Relaxed structures from a DFT study of XeF2 adsorbed on Ge(100)-(2×1), with one Cl on each dimer atom

They can include metastable forms and reference structures, such as a clean host or a free molecule. Learned potentials proposed many of the starting structures, and made any amorphous part.

A slab (Cl8F2Ge56H16Xe), relaxed in r2SCAN+rVV10 with the first 32 atoms held:
83
Lattice="11.3135 0 0 0 11.3135 0 0 0 32" pbc="T T F"
H 3.676 0.848 5.005
H 9.331 0.846 5
H 4.809 1.98 5.005
H 10.467 1.982 5
H 0.846 3.675 5
H 6.505 3.676 5.005
H 1.982 4.811 5
H 7.637 4.809 5.005
H 3.675 6.503 5
H 9.333 6.505 5.005
H 4.811 7.639 5
H 10.465 7.637 5.005
H 0.848 9.333 5.005
H 6.503 9.331 5
H 1.98 10.465 5.005
H 7.639 10.467 5
Ge 2.828 0 5.937
Ge 8.485 0 5.937
Ge 0 2.828 5.937
Ge 5.657 2.828 5.937
Ge 2.828 5.657 5.937
Ge 8.485 5.657 5.937
Ge 0 8.485 5.937
Ge 5.657 8.485 5.937
Ge 1.414 1.414 7.351
Ge 7.071 1.414 7.351
Ge 4.243 4.243 7.351
Ge 9.899 4.243 7.351
Ge 1.414 7.071 7.351
Ge 7.071 7.071 7.351
Ge 4.243 9.899 7.351
Ge 9.899 9.899 7.351
Ge 2.834 2.83 8.736
Ge 11.282 5.659 8.731
Ge 11.296 0.02 8.757
Ge 8.503 2.814 8.767
Ge 5.642 5.68 8.762
Ge 2.863 8.464 8.755
Ge 8.461 8.502 8.762
Ge 5.681 11.289 8.793
Ge 4.28 1.46 10.142
Ge 1.348 4.2 10.105
Ge 7.099 4.28 10.114
Ge 9.878 7.083 10.126
Ge 1.443 9.913 10.078
Ge 9.885 1.398 10.244
Ge 4.244 7.062 10.253
Ge 7.061 9.841 10.289
Ge 0.008 8.521 11.445
Ge 5.688 2.927 11.543
Ge 2.669 5.649 11.51
Ge 2.873 11.306 11.466
Ge 0.062 2.787 11.64
Ge 8.503 5.651 11.551
Ge 8.465 11.304 11.704
Ge 5.683 8.389 11.804
Ge 4.027 4.202 12.884
Ge 1.368 7.149 12.943
Ge 1.501 1.316 13.004
Ge 7.035 1.511 13.032
Ge 9.999 4.304 12.96
Ge 9.986 9.853 13
Ge 4.245 9.985 13.02
Ge 7.163 6.892 13.228
F 4.634 5.699 13.681
Ge 2.375 8.978 14.203
Ge 5.15 0.58 14.298
Ge 3.314 2.322 14.305
Ge 8.364 3.127 14.288
Ge 10.868 6.199 14.272
Ge 9.083 7.996 14.29
Ge 0.581 10.738 14.27
Ge 6.918 5.009 14.949
F 5.486 4.049 15.345
Cl 9.214 2.197 16.03
Cl 2.904 8.383 16.2
Cl 8.713 8.826 16.243
Cl 5.651 0.075 16.325
Cl 2.673 2.8 16.287
Cl 0.133 5.634 16.264
Cl 0.312 11.122 16.366
Cl 7.473 5.707 16.89
Xe 3.802 5.623 18.731
